Relaxed structures from a DFT study of MeNH2 adsorbed on α-cristobalite SiO2(101) with 2.4 OSiMe3 and 2.4 OH per nm²

They can include metastable forms and reference structures, such as a clean host or a free molecule. Learned potentials proposed many of the starting structures, and made any amorphous part.

A slab (C13H53NO64Si36), relaxed in r2SCAN+rVV10 with the first 40 atoms held:
167
Lattice="12.8567 0 0 -2.0524 12.6918 0 0 0 29" pbc="T T F"
H 7.08 2.814 5
H 3.353 5.987 5
H -0.375 9.16 5
H 8.755 12.333 5
H 1.73 0.184 5.474
H 10.859 3.357 5.474
H 7.132 6.53 5.474
H 3.405 9.703 5.474
O 5.86 1.102 6.332
O 2.133 4.275 6.332
O 11.262 7.448 6.332
O 7.535 10.621 6.332
Si 6.589 2.542 6.355
Si 2.862 5.715 6.355
Si -0.866 8.888 6.355
Si 8.264 12.061 6.355
Si 2.254 0.294 6.843
O 9.267 0.518 6.773
Si 11.383 3.467 6.843
O 5.539 3.691 6.773
Si 7.656 6.64 6.843
O 1.812 6.864 6.773
Si 3.929 9.813 6.843
O 10.941 10.037 6.773
O 0 2.816 6.898
O 9.129 5.989 6.898
O 5.402 9.162 6.898
O 1.675 12.335 6.898
Si 5.232 0.017 7.345
O 2.383 1.84 7.29
Si 1.505 3.19 7.345
O 11.512 5.013 7.29
Si 10.634 6.363 7.345
O 7.785 8.186 7.29
Si 6.907 9.536 7.345
O 4.058 11.358 7.29
O 7.806 2.577 7.414
O 4.078 5.75 7.414
O 0.351 8.923 7.414
O 9.48 12.096 7.414
Si 9.105 1.719 7.841
Si 5.374 4.892 7.843
Si 1.648 8.072 7.831
O 10.407 2.675 7.866
O 6.683 5.84 7.867
O 2.959 9.015 7.865
Si 10.777 11.234 7.855
O -0.774 12.188 7.864
O 5.297 0.64 8.835
O 10.697 6.999 8.829
O 6.977 10.154 8.839
O 1.483 3.767 8.871
O 8.903 1.113 9.319
O 5.138 4.308 9.327
O 1.418 7.492 9.313
O 10.579 10.626 9.338
O 9.617 5.076 10.216
O 5.881 8.223 10.211
O 2.053 11.44 10.184
Si 4.811 0.197 10.308
Si 10.251 6.562 10.314
Si 6.513 9.707 10.317
O 0.436 1.917 10.426
Si 1.099 3.383 10.404
O 7.349 3.792 10.648
O 3.629 6.95 10.635
Si 2.146 7.566 10.745
O 11.07 0.578 10.768
Si 9.574 1.157 10.787
Si 5.841 4.344 10.779
O -0.129 10.068 10.793
Si -1.631 10.673 10.823
O 5.384 10.731 10.849
O 3.724 1.255 10.852
O 9.125 7.578 10.864
O 0.04 4.438 11.04
Si 8.831 4.077 11.215
Si 5.098 7.246 11.237
O 6.054 0.192 11.338
O 9.616 2.679 11.348
O 2.419 3.46 11.34
O 11.506 6.619 11.325
O 2.239 9.077 11.324
Si 1.371 10.444 11.267
Si 12.531 0.879 11.427
O 5.9 5.851 11.376
O 7.738 9.743 11.365
O -1.536 12.181 11.378
O 8.66 0.25 11.756
Si 3.644 2.532 11.838
O 5.01 3.399 11.781
O 1.278 6.673 11.754
O 10.322 9.76 11.807
Si 5.281 12.021 11.819
Si -0.073 5.805 11.891
Si 8.99 8.849 11.864
O 8.8 4.695 12.722
O 5.025 7.886 12.725
H 8.463 5.588 12.843
H 4.654 8.768 12.831
O 1.431 11.094 12.754
O 12.476 1.366 12.941
H 1.017 11.953 12.887
O 3.437 1.995 13.34
O 8.74 8.279 13.341
H 0.153 8.698 13.282
O 5.119 11.517 13.339
H 11.836 2.034 13.389
O -0.24 5.588 13.489
H 10.172 3.445 13.779
H 7.827 1.89 13.884
H 11.39 8.38 13.886
H 6.108 1.552 14.075
H 2.574 6.873 14.051
H 11.649 3.913 14.22
C -0.411 8.367 14.156
N 11.01 3.122 14.254
H 4.232 4.859 14.294
H 1.188 3.834 14.388
C 7.089 1.418 14.538
H 7.863 12.637 14.459
H 6.261 9.408 14.634
Si 0.174 6.689 14.692
H 5.493 3.751 14.826
Si 5.431 12.301 14.775
Si 3.295 2.627 14.87
Si 8.359 8.103 14.942
H -0.249 9.114 14.938
H 0.894 2.214 15.003
C 4.467 4.072 15.015
H 7.703 5.709 15.008
H 9.461 5.857 14.992
C 2.012 6.732 14.975
C 1.52 3.1 15.124
H 5.92 7.742 15.057
H 7.541 11.07 15.199
C 7.237 12.115 15.19
C 6.588 8.579 15.261
C 8.543 6.3 15.382
H 7.093 1.962 15.487
H 2.373 5.825 15.46
H 9.726 10.111 15.482
C 10.687 2.794 15.646
H 2.248 7.573 15.634
H 9.909 2.034 15.665
H 3.303 11.468 15.69
H 3.154 0.378 15.875
H 4.429 4.517 16.013
C 9.526 9.148 15.956
C 4.338 11.479 16.035
H 4.784 1.03 16.067
C 3.726 1.286 16.084
H 11.569 2.384 16.14
H 1.36 3.511 16.124
H 10.485 8.65 16.105
H 10.336 3.657 16.223
H 11.128 6.155 16.232
H 4.647 10.443 16.188
H 7.46 12.526 16.178
C -0.64 6.115 16.266
H 6.467 8.873 16.307
H -0.348 5.091 16.508
H 8.553 6.189 16.471
H 9.097 9.344 16.942
H 4.37 11.986 17.003
H 3.475 1.605 17.099
H -0.312 6.751 17.092

A slab (C13H53NO64Si36), relaxed in r2SCAN+rVV10 with the first 40 atoms held:
167
Lattice="12.8567 0 0 -2.0524 12.6918 0 0 0 29" pbc="T T F"
H 7.08 2.814 5
H 3.353 5.987 5
H -0.375 9.16 5
H 8.755 12.333 5
H 1.73 0.184 5.474
H 10.859 3.357 5.474
H 7.132 6.53 5.474
H 3.405 9.703 5.474
O 5.86 1.102 6.332
O 2.133 4.275 6.332
O 11.262 7.448 6.332
O 7.535 10.621 6.332
Si 6.589 2.542 6.355
Si 2.862 5.715 6.355
Si -0.866 8.888 6.355
Si 8.264 12.061 6.355
Si 2.254 0.294 6.843
O 9.267 0.518 6.773
Si 11.383 3.467 6.843
O 5.539 3.691 6.773
Si 7.656 6.64 6.843
O 1.812 6.864 6.773
Si 3.929 9.813 6.843
O 10.941 10.037 6.773
O 0 2.816 6.898
O 9.129 5.989 6.898
O 5.402 9.162 6.898
O 1.675 12.335 6.898
Si 5.232 0.017 7.345
O 2.383 1.84 7.29
Si 1.505 3.19 7.345
O 11.512 5.013 7.29
Si 10.634 6.363 7.345
O 7.785 8.186 7.29
Si 6.907 9.536 7.345
O 4.058 11.358 7.29
O 7.806 2.577 7.414
O 4.078 5.75 7.414
O 0.351 8.923 7.414
O 9.48 12.096 7.414
Si 9.104 1.723 7.832
Si 5.377 4.892 7.846
Si 1.648 8.068 7.84
O 10.411 2.672 7.867
O 6.682 5.846 7.865
O 2.957 9.015 7.865
Si 10.778 11.233 7.851
O -0.777 12.192 7.867
O 5.262 0.608 8.847
O 1.538 3.818 8.84
O 10.684 7.006 8.827
O 6.932 10.161 8.844
O 8.879 1.129 9.308
O 5.188 4.302 9.336
O 1.43 7.472 9.32
O 10.593 10.615 9.334
O 9.561 5.116 10.216
O 0.463 1.936 10.287
Si 1.112 3.415 10.344
Si 10.228 6.587 10.315
O 5.81 8.286 10.261
Si 6.474 9.757 10.34
Si 4.809 0.226 10.353
O 2.082 11.454 10.35
O 11.087 0.596 10.659
Si 9.594 1.196 10.747
O 3.612 6.913 10.7
O 7.361 3.773 10.769
Si 5.86 4.363 10.805
Si 2.126 7.543 10.773
O -0.124 10.075 10.843
Si -1.617 10.674 10.815
O 3.736 1.321 10.852
O 0 4.437 10.922
O 9.132 7.635 10.867
O 5.387 10.797 10.929
O 6.096 0.304 11.329
Si 12.554 0.901 11.26
O 9.704 2.713 11.302
O 2.376 3.485 11.342
Si 8.867 4.093 11.262
O 11.491 6.623 11.317
Si 5.083 7.253 11.273
O 2.236 9.051 11.334
O -1.544 12.205 11.338
O 5.945 5.888 11.355
O 7.731 9.788 11.353
Si 1.369 10.43 11.396
O 8.715 0.303 11.748
O 4.966 3.481 11.809
Si -0.107 5.76 11.849
O 1.239 6.648 11.775
O 10.309 9.817 11.831
Si 3.622 2.58 11.852
Si 8.974 8.897 11.868
Si 5.3 12.128 11.851
O 12.495 1.447 12.794
O 8.934 4.693 12.768
O 5.038 7.845 12.786
H 4.59 8.686 12.923
O 1.381 11.012 12.884
H 12.159 2.333 12.96
H 8.424 5.486 12.957
O 3.382 2.078 13.355
O -0.311 5.352 13.393
O 8.722 8.364 13.358
H 0.54 11.233 13.401
O 5.145 11.759 13.41
H -0.064 8.446 13.539
H 7.66 2.207 13.577
H 11.084 8.102 13.845
H -1.27 12.419 13.808
H -1.54 10.823 13.863
H 5.995 1.796 13.987
H 9.929 0.515 14.197
H 3.79 5.035 14.224
H 6.726 6.105 14.209
H 6.367 9.898 14.231
N -0.919 11.552 14.205
C 7.024 1.765 14.349
C -0.772 8.044 14.271
H 0.908 3.565 14.487
Si 7.564 0.022 14.732
H 5.201 4.101 14.717
H 2.146 6.813 14.683
Si -0.271 6.318 14.753
Si 8.011 8.125 14.837
Si 3.202 2.702 14.878
C 4.152 4.302 14.949
C 9.409 0.039 15.032
H 8.246 5.616 15.004
C 7.447 6.358 14.993
H 0.881 1.919 15.119
H -0.735 8.696 15.146
C 6.542 9.236 15.079
H 7.099 2.408 15.231
C 1.379 2.888 15.202
H 5.633 8.652 15.233
H 7.776 11.733 15.164
C 1.451 6.45 15.444
H 10.424 5.441 15.572
H 3.738 0.458 15.738
C -0.988 11.614 15.668
H 1.836 5.512 15.837
H 9.632 0.617 15.933
H 4.11 4.765 15.938
H 6.91 6.263 15.942
H 3.543 11.822 15.906
C 11.441 5.495 15.966
H 9.631 9.553 16.043
H 6.696 9.858 15.961
H -0.376 12.439 16.024
C 3.899 1.477 16.094
H 11.777 4.471 16.147
H -0.585 10.696 16.096
H 10.851 11.756 16.05
H 4.971 1.607 16.237
H 1.195 3.271 16.209
H 10.117 7.86 16.161
C 9.261 8.531 16.158
C 4.587 11.992 16.175
H 1.449 7.18 16.259
H 5.008 11.035 16.482
H 11.412 6.013 16.928
H 4.607 12.662 17.037
H 3.417 1.575 17.07
H 8.778 8.465 17.137

A slab (C13H53NO64Si36), relaxed in r2SCAN+rVV10 with the first 40 atoms held:
167
Lattice="12.8567 0 0 -2.0524 12.6918 0 0 0 29" pbc="T T F"
H 7.08 2.814 5
H 3.353 5.987 5
H -0.375 9.16 5
H 8.755 12.333 5
H 1.73 0.184 5.474
H 10.859 3.357 5.474
H 7.132 6.53 5.474
H 3.405 9.703 5.474
O 5.86 1.102 6.332
O 2.133 4.275 6.332
O 11.262 7.448 6.332
O 7.535 10.621 6.332
Si 6.589 2.542 6.355
Si 2.862 5.715 6.355
Si -0.866 8.888 6.355
Si 8.264 12.061 6.355
Si 2.254 0.294 6.843
O 9.267 0.518 6.773
Si 11.383 3.467 6.843
O 5.539 3.691 6.773
Si 7.656 6.64 6.843
O 1.812 6.864 6.773
Si 3.929 9.813 6.843
O 10.941 10.037 6.773
O 0 2.816 6.898
O 9.129 5.989 6.898
O 5.402 9.162 6.898
O 1.675 12.335 6.898
Si 5.232 0.017 7.345
O 2.383 1.84 7.29
Si 1.505 3.19 7.345
O 11.512 5.013 7.29
Si 10.634 6.363 7.345
O 7.785 8.186 7.29
Si 6.907 9.536 7.345
O 4.058 11.358 7.29
O 7.806 2.577 7.414
O 4.078 5.75 7.414
O 0.351 8.923 7.414
O 9.48 12.096 7.414
Si 9.106 1.72 7.839
Si 5.374 4.893 7.842
Si 1.648 8.071 7.832
O 10.407 2.676 7.866
O 6.683 5.841 7.867
O 2.958 9.015 7.865
Si 10.777 11.234 7.855
O -0.774 12.188 7.864
O 5.292 0.642 8.834
O 10.69 7.002 8.83
O 6.964 10.154 8.842
O 1.487 3.769 8.87
O 8.911 1.112 9.316
O 5.141 4.306 9.325
O 1.421 7.489 9.314
O 10.58 10.626 9.338
O 9.628 5.072 10.216
O 5.888 8.217 10.22
O 2.062 11.431 10.184
Si 4.812 0.193 10.306
Si 10.257 6.56 10.317
Si 6.512 9.704 10.323
O 0.452 1.911 10.42
Si 1.108 3.379 10.402
O 7.36 3.79 10.639
O 3.635 6.945 10.636
Si 2.15 7.558 10.746
O 11.083 0.579 10.767
Si 9.586 1.154 10.781
Si 5.85 4.337 10.774
O -0.125 10.062 10.785
Si -1.625 10.67 10.82
O 3.721 1.242 10.859
O 9.131 7.568 10.887
O 5.382 10.716 10.88
O 0.046 4.428 11.04
Si 8.839 4.073 11.213
Si 5.103 7.237 11.242
O 6.062 0.195 11.326
O 9.624 2.674 11.349
O 2.431 3.459 11.334
O 11.521 6.617 11.317
O 2.24 9.069 11.327
Si 1.374 10.436 11.266
Si 12.545 0.878 11.424
O 5.905 5.841 11.378
O 7.748 9.744 11.358
O -1.526 12.177 11.377
O 8.672 0.24 11.742
Si 3.652 2.526 11.836
O 5.024 3.384 11.771
O 1.288 6.661 11.757
O 10.329 9.758 11.806
Si 5.283 12.028 11.824
Si -0.066 5.796 11.889
Si 8.995 8.851 11.872
O 8.806 4.687 12.72
O 5.03 7.868 12.734
H 8.441 5.569 12.846
H 4.65 8.746 12.844
O 1.428 11.085 12.753
O 12.498 1.371 12.937
H 1.016 11.945 12.887
O 3.448 2.004 13.343
H 0.099 8.677 13.257
H 11.854 2.024 13.397
O 8.735 8.308 13.357
O 5.119 11.58 13.362
O -0.244 5.574 13.485
H 7.967 1.977 13.787
H 10.139 3.367 13.81
H 11.343 8.362 13.88
H 6.262 1.651 14.08
H 2.541 6.93 14.095
C -0.455 8.354 14.14
H 11.604 3.913 14.198
H 4.2 4.913 14.207
H 10.062 0.114 14.287
N 11.002 3.095 14.27
H 1.183 3.809 14.416
C 7.267 1.519 14.49
H 5.5 3.843 14.726
Si 0.137 6.683 14.691
H 6.265 9.485 14.658
H 7.712 11.122 14.691
Si 5.6 12.399 14.733
Si 3.336 2.669 14.862
C 4.473 4.147 14.937
H 7.586 5.738 14.946
Si 8.327 8.108 14.948
H -0.289 9.11 14.912
C 7.438 12.147 14.945
H 9.35 5.819 14.994
C 1.968 6.749 15.007
H 0.951 2.189 15.058
H 5.878 7.825 15.068
C 1.554 3.095 15.153
C 6.573 8.64 15.272
H 7.323 2.079 15.428
C 8.435 6.291 15.357
H 2.339 5.833 15.466
H 9.707 10.077 15.588
H 10.025 1.969 15.743
C 10.733 2.792 15.679
H 2.178 7.573 15.696
H 3.319 0.436 15.917
H 4.456 4.613 15.926
H 3.559 11.647 15.883
H 4.923 1.165 16.042
C 9.514 9.085 16.004
H 7.764 12.325 15.973
C 3.855 1.373 16.089
H 10.474 8.58 16.11
C 4.62 11.67 16.135
H 11.656 2.48 16.168
H 1.403 3.514 16.152
H 10.32 3.642 16.233
C -0.705 6.101 16.247
H 11.065 6.094 16.174
H 6.471 8.927 16.322
H 4.933 10.647 16.345
H 8.401 6.163 16.444
H -0.378 5.093 16.514
H 9.096 9.219 17.005
H 3.625 1.702 17.106
H -0.434 6.761 17.076
H 4.737 12.253 17.052

A slab (C13H53NO64Si36), relaxed in r2SCAN+rVV10 with the first 40 atoms held:
167
Lattice="12.8567 0 0 -2.0524 12.6918 0 0 0 29" pbc="T T F"
H 7.08 2.814 5
H 3.353 5.987 5
H -0.375 9.16 5
H 8.755 12.333 5
H 1.73 0.184 5.474
H 10.859 3.357 5.474
H 7.132 6.53 5.474
H 3.405 9.703 5.474
O 5.86 1.102 6.332
O 2.133 4.275 6.332
O 11.262 7.448 6.332
O 7.535 10.621 6.332
Si 6.589 2.542 6.355
Si 2.862 5.715 6.355
Si -0.866 8.888 6.355
Si 8.264 12.061 6.355
Si 2.254 0.294 6.843
O 9.267 0.518 6.773
Si 11.383 3.467 6.843
O 5.539 3.691 6.773
Si 7.656 6.64 6.843
O 1.812 6.864 6.773
Si 3.929 9.813 6.843
O 10.941 10.037 6.773
O 0 2.816 6.898
O 9.129 5.989 6.898
O 5.402 9.162 6.898
O 1.675 12.335 6.898
Si 5.232 0.017 7.345
O 2.383 1.84 7.29
Si 1.505 3.19 7.345
O 11.512 5.013 7.29
Si 10.634 6.363 7.345
O 7.785 8.186 7.29
Si 6.907 9.536 7.345
O 4.058 11.358 7.29
O 7.806 2.577 7.414
O 4.078 5.75 7.414
O 0.351 8.923 7.414
O 9.48 12.096 7.414
Si 9.105 1.719 7.842
Si 5.374 4.893 7.842
Si 1.648 8.072 7.831
O 10.407 2.675 7.866
O 6.683 5.841 7.867
O 2.959 9.015 7.865
Si 10.777 11.234 7.855
O -0.774 12.189 7.864
O 5.294 0.64 8.835
O 10.693 7.002 8.828
O 6.977 10.156 8.838
O 1.484 3.768 8.871
O 8.905 1.112 9.32
O 5.14 4.307 9.326
O 1.415 7.493 9.313
O 10.582 10.626 9.338
O 9.631 5.074 10.221
O 5.89 8.22 10.209
O 2.062 11.435 10.185
Si 4.817 0.194 10.311
Si 10.259 6.563 10.316
Si 6.517 9.706 10.316
O 0.445 1.917 10.427
Si 1.106 3.383 10.405
O 7.358 3.797 10.64
O 3.635 6.949 10.617
Si 2.152 7.564 10.741
O 11.078 0.58 10.763
Si 9.58 1.155 10.787
Si 5.848 4.342 10.775
O -0.124 10.067 10.791
Si -1.626 10.672 10.822
O 3.728 1.244 10.867
O 9.132 7.572 10.877
O 5.388 10.726 10.855
O 0.049 4.436 11.048
Si 8.838 4.076 11.215
Si 5.099 7.243 11.229
O 6.065 0.192 11.335
O 2.431 3.46 11.334
O 11.523 6.626 11.314
O 2.244 9.073 11.323
Si 1.376 10.44 11.267
Si 12.537 0.879 11.426
O 9.619 2.676 11.35
O 5.9 5.848 11.375
O 7.745 9.744 11.36
O -1.53 12.18 11.378
O 8.671 0.243 11.757
Si 3.652 2.531 11.841
O 5.023 3.39 11.775
O 1.294 6.668 11.756
O 10.327 9.76 11.806
Si 5.289 12.02 11.822
Si -0.063 5.808 11.89
Si 8.994 8.851 11.868
O 8.802 4.692 12.723
O 5.013 7.883 12.716
H 8.464 5.585 12.845
H 4.643 8.766 12.818
O 1.435 11.089 12.755
O 12.48 1.365 12.94
H 1.006 11.941 12.889
O 3.445 2.014 13.35
O 8.736 8.293 13.348
H 0.09 8.703 13.253
O 5.123 11.517 13.341
H 11.847 2.044 13.385
O -0.243 5.603 13.487
H 10.189 3.452 13.765
H 7.806 1.871 13.862
H 11.339 8.387 13.887
H 6.076 1.579 14.025
H 2.543 6.963 14.086
C -0.458 8.382 14.14
N 11.027 3.133 14.241
H 11.662 3.927 14.212
H 4.202 4.93 14.204
H 1.185 3.872 14.355
C 7.044 1.429 14.51
H 6.245 9.451 14.592
H 7.803 12.551 14.593
H 5.486 3.848 14.733
Si 0.141 6.714 14.691
Si 5.347 12.31 14.789
Si 3.306 2.7 14.858
C 4.461 4.164 14.938
Si 8.318 8.12 14.94
H -0.287 9.14 14.909
H 0.912 2.257 14.994
H 7.622 5.738 14.978
H 9.383 5.853 15.008
C 1.974 6.786 14.999
H 5.874 7.793 15.024
C 1.526 3.155 15.102
C 6.549 8.623 15.231
C 7.119 12.128 15.334
H 7.045 1.991 15.448
C 8.463 6.311 15.376
H 2.349 5.875 15.465
H 9.654 10.129 15.536
H 7.396 11.087 15.491
H 9.928 2.029 15.637
C 10.7 2.794 15.628
H 3.157 11.511 15.583
H 2.182 7.616 15.682
H 4.443 4.633 15.926
H 3.181 0.503 15.979
C 9.481 9.144 15.978
C 4.175 11.491 15.977
H 4.815 1.16 16.106
C 3.759 1.419 16.127
H 11.582 2.386 16.125
H 1.357 3.579 16.095
H 10.451 8.66 16.095
H 4.457 10.444 16.112
H 10.34 3.65 16.209
H 11.076 6.155 16.195
C -0.693 6.135 16.253
H 6.416 8.927 16.273
H 7.283 12.651 16.28
H -0.387 5.118 16.508
H 8.442 6.194 16.464
H 9.061 9.295 16.976
H 4.172 11.968 16.959
H 3.526 1.795 17.127
H -0.395 6.783 17.082
